Relaxed structures: amorphous Be0.7Si0.3O1.3 on 4H-SiC

The learned potential PET-MAD made the insulator by melting and quenching. DFT then relaxed each cell, the stacks only partly.

A periodic stack with two interfaces, and hydrogen caps where the channel is cut (Be38C120H24O82Si136), relaxed in r2SCAN:
400
Lattice="9.2284 5.328 0 -9.2284 5.328 0 0 0 45.6019" pbc="T T T"
Si -6.175 5.339 0.015
Si 6.144 5.314 0.04
Si 4.621 7.977 0.01
Si 0.007 10.629 0.029
Si -1.556 2.646 0.08
Si 1.514 2.675 0.125
Si -0.011 5.32 0.152
C 4.58 4.416 0.523
C -4.599 4.458 0.53
C 3.052 7.092 0.525
C -0.014 1.754 0.649
C -3.076 7.126 0.604
C -1.542 9.76 0.617
C 1.547 9.757 0.648
C 3.058 1.774 0.653
C -1.557 4.427 0.653
C 1.535 4.442 0.724
C -0.008 7.106 0.653
C 6.135 7.087 0.705
Si -0.003 1.768 2.531
Si 3.076 1.775 2.521
Si -4.608 4.446 2.476
Si -1.548 4.439 2.526
Si 4.603 4.433 2.472
Si -3.075 7.109 2.488
Si -0.001 7.108 2.518
Si 3.067 7.098 2.47
Si 6.148 7.1 2.546
Si -1.538 9.763 2.51
Si 1.543 9.763 2.513
Si 1.544 4.443 2.56
C -1.538 0.888 3.142
C 1.538 0.888 3.142
C -6.152 3.552 3.142
C -3.076 3.552 3.142
C 0 3.552 3.142
C 3.076 3.552 3.142
C 6.152 3.552 3.142
C -4.614 6.216 3.142
C -1.538 6.216 3.142
C 1.538 6.216 3.142
C 4.614 6.216 3.142
C 0 8.88 3.142
Si -1.538 0.888 5.036
Si 1.538 0.888 5.036
Si -6.152 3.552 5.036
Si -3.076 3.552 5.036
Si 0 3.552 5.036
Si 3.076 3.552 5.036
Si 6.152 3.552 5.036
Si -4.614 6.216 5.036
Si -1.538 6.216 5.036
Si 1.538 6.216 5.036
Si 4.614 6.216 5.036
Si 0 8.88 5.036
C -3.076 1.776 5.666
C 0 1.776 5.666
C 3.076 1.776 5.666
C -7.69 4.44 5.666
C -4.614 4.44 5.666
C -1.538 4.44 5.666
C 1.538 4.44 5.666
C 4.614 4.44 5.666
C 7.69 4.44 5.666
C -3.076 7.104 5.666
C 0 7.104 5.666
C 3.076 7.104 5.666
Si -3.076 1.776 7.554
Si 0 1.776 7.554
Si 3.076 1.776 7.554
Si -7.69 4.44 7.554
Si -4.614 4.44 7.554
Si -1.538 4.44 7.554
Si 1.538 4.44 7.554
Si 4.614 4.44 7.554
Si 7.69 4.44 7.554
Si -3.076 7.104 7.554
Si 0 7.104 7.554
Si 3.076 7.104 7.554
C 0 0 8.178
C -4.614 2.664 8.178
C -1.538 2.664 8.178
C 1.538 2.664 8.178
C 4.614 2.664 8.178
C -6.152 5.328 8.178
C -3.076 5.328 8.178
C 0 5.328 8.178
C 3.076 5.328 8.178
C 6.152 5.328 8.178
C -1.538 7.992 8.178
C 1.538 7.992 8.178
Si 0 0 10.071
Si -4.614 2.664 10.071
Si -1.538 2.664 10.071
Si 1.538 2.664 10.071
Si 4.614 2.664 10.071
Si -6.152 5.328 10.071
Si -3.076 5.328 10.071
Si 0 5.328 10.071
Si 3.076 5.328 10.071
Si 6.152 5.328 10.071
Si -1.538 7.992 10.071
Si 1.538 7.992 10.071
C -3.076 1.776 10.702
C 0 1.776 10.702
C 3.076 1.776 10.702
C -7.69 4.44 10.702
C -4.614 4.44 10.702
C -1.538 4.44 10.702
C 1.538 4.44 10.702
C 4.614 4.44 10.702
C 7.69 4.44 10.702
C -3.076 7.104 10.702
C 0 7.104 10.702
C 3.076 7.104 10.702
H -3.076 1.776 11.772
H 0 1.776 11.772
H 3.076 1.776 11.772
H -7.69 4.44 11.772
H -4.614 4.44 11.772
H -1.538 4.44 11.772
H 1.538 4.44 11.772
H 4.614 4.44 11.772
H 7.69 4.44 11.772
H -3.076 7.104 11.772
H 0 7.104 11.772
H 3.076 7.104 11.772
H -3.076 1.776 15.632
H 0 1.776 15.632
H 3.076 1.776 15.632
H -7.69 4.44 15.632
H -4.614 4.44 15.632
H -1.538 4.44 15.632
H 1.538 4.44 15.632
H 4.614 4.44 15.632
H 7.69 4.44 15.632
H -3.076 7.104 15.632
H 0 7.104 15.632
H 3.076 7.104 15.632
C -3.076 1.776 16.702
C 0 1.776 16.702
C 3.076 1.776 16.702
C -7.69 4.44 16.702
C -4.614 4.44 16.702
C -1.538 4.44 16.702
C 1.538 4.44 16.702
C 4.614 4.44 16.702
C 7.69 4.44 16.702
C -3.076 7.104 16.702
C 0 7.104 16.702
C 3.076 7.104 16.702
Si 0 0 17.333
Si -4.614 2.664 17.333
Si -1.538 2.664 17.333
Si 1.538 2.664 17.333
Si 4.614 2.664 17.333
Si -6.152 5.328 17.333
Si -3.076 5.328 17.333
Si 0 5.328 17.333
Si 3.076 5.328 17.333
Si 6.152 5.328 17.333
Si -1.538 7.992 17.333
Si 1.538 7.992 17.333
C 0 0 19.227
C -4.614 2.664 19.227
C -1.538 2.664 19.227
C 1.538 2.664 19.227
C 4.614 2.664 19.227
C -6.152 5.328 19.227
C -3.076 5.328 19.227
C 0 5.328 19.227
C 3.076 5.328 19.227
C 6.152 5.328 19.227
C -1.538 7.992 19.227
C 1.538 7.992 19.227
Si -3.076 1.776 19.85
Si 0 1.776 19.85
Si 3.076 1.776 19.85
Si -7.69 4.44 19.85
Si -4.614 4.44 19.85
Si -1.538 4.44 19.85
Si 1.538 4.44 19.85
Si 4.614 4.44 19.85
Si 7.69 4.44 19.85
Si -3.076 7.104 19.85
Si 0 7.104 19.85
Si 3.076 7.104 19.85
C -3.076 1.776 21.738
C 0 1.776 21.738
C 3.076 1.776 21.738
C -7.69 4.44 21.738
C -4.614 4.44 21.738
C -1.538 4.44 21.738
C 1.538 4.44 21.738
C 4.614 4.44 21.738
C 7.69 4.44 21.738
C -3.076 7.104 21.738
C 0 7.104 21.738
C 3.076 7.104 21.738
Si -1.538 0.888 22.368
Si 1.538 0.888 22.368
Si -6.152 3.552 22.368
Si -3.076 3.552 22.368
Si 0 3.552 22.368
Si 3.076 3.552 22.368
Si 6.152 3.552 22.368
Si -4.614 6.216 22.368
Si -1.538 6.216 22.368
Si 1.538 6.216 22.368
Si 4.614 6.216 22.368
Si 0 8.88 22.368
C -1.538 0.888 24.262
C 1.538 0.888 24.262
C -6.152 3.552 24.262
C -3.076 3.552 24.262
C 0 3.552 24.262
C 3.076 3.552 24.262
C 6.152 3.552 24.262
C -4.614 6.216 24.262
C -1.538 6.216 24.262
C 1.538 6.216 24.262
C 4.614 6.216 24.262
C 0 8.88 24.262
Si -3.083 1.785 24.898
Si 0.004 1.777 24.909
Si -4.606 4.439 24.898
Si -1.54 4.444 24.863
Si 1.538 4.439 24.855
Si 4.62 4.439 24.9
Si -6.151 7.1 24.854
Si -3.081 7.101 24.87
Si 0.004 7.106 24.903
Si 3.079 7.105 24.88
Si -1.537 9.762 24.887
Si 1.532 9.765 24.898
C 1.552 4.435 26.713
C -1.529 4.461 26.721
C -6.145 7.089 26.71
C -3.087 7.099 26.743
C -3.088 1.804 26.798
C -4.594 4.449 26.797
C 4.633 4.436 26.842
C 0.012 7.106 26.83
C 3.089 7.103 26.752
C -1.538 9.754 26.771
C 1.527 9.761 26.796
C 0.014 1.786 26.858
Si 1.609 2.669 27.342
Si 0.019 5.302 27.344
Si -4.644 2.687 27.441
Si -1.553 2.718 27.395
Si -6.151 5.327 27.375
Si -3.044 5.337 27.392
Si 3.07 5.338 27.351
Si 6.188 5.362 27.396
Si -4.629 7.945 27.351
Si -1.563 7.969 27.394
Si 1.575 7.985 27.426
Si -0.013 10.634 27.422
O 1.933 2.887 28.993
O -1.638 3.014 28.989
O 0.061 5.055 28.991
O 2.855 5.252 28.974
O -6.172 5.373 28.955
O -2.805 5.48 29.047
O 6.375 5.521 29.02
O -4.686 7.68 29.025
O -1.802 7.819 29.009
O 9.027 5.25 29.07
O 1.753 7.948 29.051
O 4.368 8.08 29.077
Be 1.466 4.505 29.504
Be -1.448 4.628 29.619
Be -3.142 6.979 29.638
Si 7.694 5.492 29.996
Si 3.254 2.884 30.15
Si 3.048 7.96 30.07
Be -6.243 5.382 30.407
Be -1.499 2.73 30.53
Be -1.253 8.007 30.489
Be 3.347 5.322 30.572
O 4.443 4.024 30.762
O 2.142 4.155 30.94
O -1.834 9.478 30.884
O -1.37 1.344 31.019
O -6.439 3.961 31.068
O -1.335 4.126 31.075
O 3.259 6.734 31.058
O -6.248 6.856 31.072
O -3.069 7.426 31.169
O -0.101 7.392 31.177
Si 5.905 3.667 31.546
Be 1.981 1.478 32.305
Be 1.303 4.088 32.295
Be 1.933 9.22 32.413
Be -1.155 4.466 32.572
O 0.384 5.285 32.736
Si 0.126 6.952 32.706
O 1.132 2.635 32.759
O 5.914 4.455 32.89
O -7.389 5.377 32.947
O 1.386 7.958 33.212
O -2.619 4.992 33.253
O -1.197 3.153 33.612
O -1.177 7.162 33.618
Be -2.53 6.481 33.704
Be 0.02 2.251 33.806
O 3.741 3.496 33.804
Be 4.848 4.569 33.937
O -3.775 2.554 34.186
Si -2.607 3.672 34.244
Si -7.594 5.638 34.641
O -3.658 7.035 34.654
Be 2.053 8.179 34.726
O 0.289 1.147 34.791
Si 4.062 2.37 34.887
O -6.29 6.566 35.002
O 5.046 5.423 35.243
O 3.112 7.222 35.158
O 1.764 9.541 35.292
Si 4.666 7.018 35.364
O -2.548 4.148 35.761
Be -2.942 7.467 36.035
O -2.397 8.896 36.126
O 4.316 3.11 36.339
Be 5.534 4.414 36.47
O -0.132 5.122 36.572
Be 0.483 6.484 36.843
O 5.319 7.432 36.824
Be -1.076 8.909 36.822
Be -1.666 4.97 36.913
O 0.064 7.905 36.921
Be -2.917 3.27 37.022
O -2.727 6.433 37.176
Be 1.163 4.626 37.346
Be 3.355 2.72 37.571
O 1.781 6.095 37.586
O 2.073 3.513 37.871
O -2.09 3.949 38.036
O 5.713 5.044 37.993
Be 5.254 6.589 38.282
O -0.93 9.514 38.306
O -5.167 7.001 38.413
Be 0.242 8.403 38.381
Si -3.583 6.776 38.568
Si 6.796 4.288 39.02
O 3.746 7.155 38.968
Si 2.246 6.547 39.086
O -2.926 8.11 39.206
O -3.155 1.912 39.437
Be 2.086 3.774 39.445
Be -1.933 4.586 39.41
O 1.237 7.872 39.473
O -0.434 5.218 39.582
O -3.326 5.58 39.617
Be 4.739 7.884 39.894
O 2.288 5.212 39.968
O -7.074 4.973 40.086
O 1.907 2.44 40.219
O 7.04 4.979 40.445
Be -2.21 1.31 40.55
Be 1.289 9.126 40.568
Be -4.394 5.189 40.674
Si -6.754 6.356 40.82
O -0.64 1.388 40.911
O -4.505 3.693 40.919
O -1.886 4.023 41.04
Be 8.502 5.177 41.138
Si -0.592 5.029 41.17
Be 0.569 2.25 41.327
Be -3.124 3.296 41.45
O -5.233 6.271 41.492
O 0.175 9.332 41.64
O -3.025 1.815 41.896
O 0.614 4.034 41.926
O -0.923 6.334 41.982
O 1.522 1.211 42.142
Be -5.285 6.529 43.133
Be 0.056 8.768 43.207
Be -1.707 6.547 43.257
Si 1.257 4.339 43.438
Be -7.767 5.657 43.36
Si 6.199 7.034 43.478
O 2.651 5.104 43.876
O -6.293 5.512 43.95
O -2.782 5.582 43.909
O -4.75 7.699 43.916
O -1.352 7.979 43.927
O 1.311 8.132 43.916
O -1.714 2.503 44.046
O 6.192 5.502 44.002
O 4.863 7.83 43.989
O 0.137 10.513 43.996
O 1.384 2.853 44.091
O 0.064 5.195 44.122
Si 3.009 5.295 45.522
Si -3.022 5.376 45.505
Si -4.64 7.937 45.511
Si 1.497 8.003 45.507
Si -1.525 7.993 45.58

A periodic stack with two interfaces, and hydrogen caps where the channel is cut (Be38C120H24O82Si136), relaxed in r2SCAN:
400
Lattice="9.2284 5.328 0 -9.2284 5.328 0 0 0 45.9302" pbc="T T T"
Si 3.065 5.348 0.013
Si -1.535 7.93 0.029
Si -4.583 7.98 0.005
Si 1.492 7.991 0.019
Si -3.074 5.348 0.33
C 0.006 1.79 0.504
C 4.63 4.457 0.546
C -3.122 1.822 0.633
C 7.66 4.433 0.563
C -7.693 4.454 0.575
C -4.643 4.48 0.569
C -1.516 4.455 0.588
C 3.102 1.815 0.688
C 1.549 4.452 0.675
C -3.079 7.114 0.71
C -0.004 7.097 0.672
C 3.052 7.119 0.667
Si 0.004 1.773 2.462
Si 3.078 1.785 2.528
Si -7.693 4.445 2.483
Si -4.625 4.445 2.531
Si -1.526 4.44 2.538
Si 1.544 4.443 2.528
Si 4.615 4.443 2.483
Si 7.686 4.439 2.479
Si 0.006 7.104 2.53
Si 3.072 7.101 2.527
Si 6.14 7.105 2.507
Si -3.079 7.11 2.579
C -1.538 0.888 3.142
C 1.538 0.888 3.142
C -6.152 3.552 3.142
C -3.076 3.552 3.142
C 0 3.552 3.142
C 3.076 3.552 3.142
C 6.152 3.552 3.142
C -4.614 6.216 3.142
C -1.538 6.216 3.142
C 1.538 6.216 3.142
C 4.614 6.216 3.142
C 0 8.88 3.142
Si -1.538 0.888 5.036
Si 1.538 0.888 5.036
Si -6.152 3.552 5.036
Si -3.076 3.552 5.036
Si 0 3.552 5.036
Si 3.076 3.552 5.036
Si 6.152 3.552 5.036
Si -4.614 6.216 5.036
Si -1.538 6.216 5.036
Si 1.538 6.216 5.036
Si 4.614 6.216 5.036
Si 0 8.88 5.036
C -3.076 1.776 5.666
C 0 1.776 5.666
C 3.076 1.776 5.666
C -7.69 4.44 5.666
C -4.614 4.44 5.666
C -1.538 4.44 5.666
C 1.538 4.44 5.666
C 4.614 4.44 5.666
C 7.69 4.44 5.666
C -3.076 7.104 5.666
C 0 7.104 5.666
C 3.076 7.104 5.666
Si -3.076 1.776 7.554
Si 0 1.776 7.554
Si 3.076 1.776 7.554
Si -7.69 4.44 7.554
Si -4.614 4.44 7.554
Si -1.538 4.44 7.554
Si 1.538 4.44 7.554
Si 4.614 4.44 7.554
Si 7.69 4.44 7.554
Si -3.076 7.104 7.554
Si 0 7.104 7.554
Si 3.076 7.104 7.554
C 0 0 8.178
C -4.614 2.664 8.178
C -1.538 2.664 8.178
C 1.538 2.664 8.178
C 4.614 2.664 8.178
C -6.152 5.328 8.178
C -3.076 5.328 8.178
C 0 5.328 8.178
C 3.076 5.328 8.178
C 6.152 5.328 8.178
C -1.538 7.992 8.178
C 1.538 7.992 8.178
Si 0 0 10.071
Si -4.614 2.664 10.071
Si -1.538 2.664 10.071
Si 1.538 2.664 10.071
Si 4.614 2.664 10.071
Si -6.152 5.328 10.071
Si -3.076 5.328 10.071
Si 0 5.328 10.071
Si 3.076 5.328 10.071
Si 6.152 5.328 10.071
Si -1.538 7.992 10.071
Si 1.538 7.992 10.071
C -3.076 1.776 10.702
C 0 1.776 10.702
C 3.076 1.776 10.702
C -7.69 4.44 10.702
C -4.614 4.44 10.702
C -1.538 4.44 10.702
C 1.538 4.44 10.702
C 4.614 4.44 10.702
C 7.69 4.44 10.702
C -3.076 7.104 10.702
C 0 7.104 10.702
C 3.076 7.104 10.702
H -3.076 1.776 11.772
H 0 1.776 11.772
H 3.076 1.776 11.772
H -7.69 4.44 11.772
H -4.614 4.44 11.772
H -1.538 4.44 11.772
H 1.538 4.44 11.772
H 4.614 4.44 11.772
H 7.69 4.44 11.772
H -3.076 7.104 11.772
H 0 7.104 11.772
H 3.076 7.104 11.772
H -3.076 1.776 15.632
H 0 1.776 15.632
H 3.076 1.776 15.632
H -7.69 4.44 15.632
H -4.614 4.44 15.632
H -1.538 4.44 15.632
H 1.538 4.44 15.632
H 4.614 4.44 15.632
H 7.69 4.44 15.632
H -3.076 7.104 15.632
H 0 7.104 15.632
H 3.076 7.104 15.632
C -3.076 1.776 16.702
C 0 1.776 16.702
C 3.076 1.776 16.702
C -7.69 4.44 16.702
C -4.614 4.44 16.702
C -1.538 4.44 16.702
C 1.538 4.44 16.702
C 4.614 4.44 16.702
C 7.69 4.44 16.702
C -3.076 7.104 16.702
C 0 7.104 16.702
C 3.076 7.104 16.702
Si 0 0 17.333
Si -4.614 2.664 17.333
Si -1.538 2.664 17.333
Si 1.538 2.664 17.333
Si 4.614 2.664 17.333
Si -6.152 5.328 17.333
Si -3.076 5.328 17.333
Si 0 5.328 17.333
Si 3.076 5.328 17.333
Si 6.152 5.328 17.333
Si -1.538 7.992 17.333
Si 1.538 7.992 17.333
C 0 0 19.227
C -4.614 2.664 19.227
C -1.538 2.664 19.227
C 1.538 2.664 19.227
C 4.614 2.664 19.227
C -6.152 5.328 19.227
C -3.076 5.328 19.227
C 0 5.328 19.227
C 3.076 5.328 19.227
C 6.152 5.328 19.227
C -1.538 7.992 19.227
C 1.538 7.992 19.227
Si -3.076 1.776 19.85
Si 0 1.776 19.85
Si 3.076 1.776 19.85
Si -7.69 4.44 19.85
Si -4.614 4.44 19.85
Si -1.538 4.44 19.85
Si 1.538 4.44 19.85
Si 4.614 4.44 19.85
Si 7.69 4.44 19.85
Si -3.076 7.104 19.85
Si 0 7.104 19.85
Si 3.076 7.104 19.85
C -3.076 1.776 21.738
C 0 1.776 21.738
C 3.076 1.776 21.738
C -7.69 4.44 21.738
C -4.614 4.44 21.738
C -1.538 4.44 21.738
C 1.538 4.44 21.738
C 4.614 4.44 21.738
C 7.69 4.44 21.738
C -3.076 7.104 21.738
C 0 7.104 21.738
C 3.076 7.104 21.738
Si -1.538 0.888 22.369
Si 1.538 0.888 22.369
Si -6.152 3.552 22.369
Si -3.076 3.552 22.369
Si 0 3.552 22.369
Si 3.076 3.552 22.369
Si 6.152 3.552 22.369
Si -4.614 6.216 22.369
Si -1.538 6.216 22.369
Si 1.538 6.216 22.369
Si 4.614 6.216 22.369
Si 0 8.88 22.369
C -1.538 0.888 24.262
C 1.538 0.888 24.262
C -6.152 3.552 24.262
C -3.076 3.552 24.262
C 0 3.552 24.262
C 3.076 3.552 24.262
C 6.152 3.552 24.262
C -4.614 6.216 24.262
C -1.538 6.216 24.262
C 1.538 6.216 24.262
C 4.614 6.216 24.262
C 0 8.88 24.262
Si -3.072 1.776 24.907
Si -0.004 1.772 24.904
Si -4.618 4.429 24.933
Si -1.528 4.428 24.947
Si 1.528 4.431 24.872
Si 4.619 4.438 24.864
Si -7.68 4.454 24.888
Si -6.146 7.101 24.921
Si -3.087 7.093 24.904
Si 0.001 7.097 24.873
Si 3.071 7.104 24.869
Si -1.532 9.761 24.857
C 1.521 4.395 26.737
C 4.626 4.444 26.746
C 0.01 7.084 26.726
C 3.053 7.079 26.733
C -1.519 9.731 26.706
C -0.012 1.744 26.802
C -4.61 4.384 26.847
C -7.655 4.48 26.754
C -6.133 7.108 26.842
C -3.103 7.07 26.79
C 6.156 7.074 26.826
C -1.504 4.398 26.916
Si 3.048 5.295 27.27
Si 6.194 5.271 27.309
Si -1.536 7.942 27.337
Si 1.534 8.027 27.324
Si 1.523 2.629 27.411
Si 4.63 2.695 27.421
Si 0.056 5.35 27.428
Si 4.573 7.909 27.431
Si 0.009 10.612 27.359
Si -1.534 2.576 27.537
Si -6.113 5.326 27.522
Si -3.074 5.288 27.489
O 2.951 5.178 28.899
O -1.549 7.933 28.915
O 1.491 8.226 28.9
O 1.397 2.625 29.032
O 6.362 5.074 28.995
O 4.447 7.601 29.044
O -0.124 10.48 29.024
O 4.674 3.007 29.083
O -3.067 5.232 29.08
O -6.015 5.427 29.136
O 0.342 5.501 29.082
O -1.559 2.183 29.189
Be 0.48 9.091 29.602
Be 7.764 5.726 29.752
Si 5.352 4.165 30.017
Si 1.721 5.424 29.963
Be -1.138 7.538 30.291
Be -5.616 6.145 30.416
Si 3.94 6.927 30.425
Be -3.002 5.668 30.484
Be -1.268 2.692 30.635
Si 1.525 2.628 30.659
O 4.708 5.518 30.77
O 2.364 6.685 30.764
O -0.108 8.536 30.861
O 1.625 4.219 31.021
O -1.895 6.5 31.123
O 2.753 1.779 31.174
O 0.08 2.178 31.303
O 6 3.545 31.332
O -4.379 5.401 31.41
O 7.606 5.536 31.363
O 4.418 8.039 31.527
O -2.137 3.295 31.755
Be -5.353 4.167 31.82
Be -0.546 9.446 31.975
Be 6.287 4.905 32.096
Be -3.519 3.033 32.296
Be -0.498 1.001 32.366
Be -2.056 7.166 32.492
O -8.829 5.118 32.724
Be -3.621 5.353 32.883
O -6.29 4.371 32.987
Be -1.359 3.19 33.14
O -1.163 8.333 33.067
Be 1.499 9.723 33.417
O -3.877 3.918 33.54
O 5.927 5.224 33.542
O -2.663 6.261 33.553
O -1.248 1.713 33.662
Be -5.32 4.15 34.136
O -0.899 4.242 34.154
Be 6.931 6.065 34.382
Be 5.005 4.39 34.541
Si -0.443 8.29 34.5
O 3.458 4.277 34.559
O 1.133 8.776 34.637
Be -1.68 5.572 34.654
O 1.251 2.683 35.06
Be -0.24 3.261 35.081
O -0.511 6.808 35.209
Si 2.728 3.267 35.528
O -0.944 9.453 35.504
O -5.262 4.627 35.558
O 5.703 3.537 35.661
O -5.618 7.212 35.734
Be -3.738 4.253 35.796
O -2.54 5.217 35.946
O 6.694 5.959 35.898
Be 0.598 1.58 35.99
Be 0.54 9.503 36.144
Be -6.051 5.76 36.241
Be 6.878 4.424 36.35
Be -4.212 7.696 36.272
O -0.669 2.429 36.422
O -7.92 5.6 36.435
O -3.552 2.899 36.539
Be -2.236 1.898 36.628
Be -0.114 7.047 36.706
O 2.539 3.78 37.067
Be -2.437 6.111 37.138
O 0.418 8.393 37.398
O -3.756 6.873 37.532
O -1.183 6.71 37.762
O -5.994 5.688 37.915
O -2.044 9.364 37.855
Be -0.723 2.903 38.006
Be -7.521 5.492 37.987
Si -3.607 2.971 38.184
O -2.122 2.349 38.4
Si -1.031 8.294 38.386
Si 1.9 4.181 38.515
O 0.373 3.72 38.565
O -3.67 4.542 38.597
Si -4.536 5.915 38.594
O 2.116 5.779 38.653
Be 3.242 6.658 38.772
O 4.394 7.507 38.815
O -8.446 5.43 39.126
O 2.755 3.439 39.725
O -1.082 8.087 39.98
O -4.365 6.539 40.052
Si -7.902 5.663 40.609
O -6.347 5.218 40.706
O 1.13 1.889 41.047
Si 2.274 3.019 41.223
Si -5.073 5.97 41.403
Si -1.39 7.759 41.549
O 0.649 10.08 41.74
O 3.455 2.045 42.086
O 1.922 4.259 42.125
O -2.793 7.093 42.051
O -0.116 7.013 42.155
O -1.316 1.091 42.364
O -3.621 2.353 42.362
O -4.452 4.938 42.437
O -1.639 9.191 42.372
Si 8.637 5.021 42.695
Be -4.403 3.514 42.901
Si -2.525 1.649 43.247
Be -2.966 7.546 43.48
Be 1.741 4.466 43.611
Be 0.029 6.806 43.616
Be 3.247 1.915 43.719
Be 2.858 7.106 44.023
O 6.181 5.721 44.243
O -0.087 10.43 44.246
O -1.853 2.747 44.3
O 2.035 2.969 44.343
O 0.289 5.317 44.292
O 2.931 5.553 44.303
O -6.281 5.799 44.303
O 1.438 7.713 44.315
O -4.395 7.754 44.307
O 4.098 8.107 44.306
O -1.6 7.474 44.395
Si -6.202 5.438 45.849
Si -0.016 10.626 45.844
Si -1.587 2.675 45.898
Si 1.619 2.712 45.918
Si 0.064 5.335 45.915
Si 6.148 5.405 45.855
Si 4.532 8.027 45.92
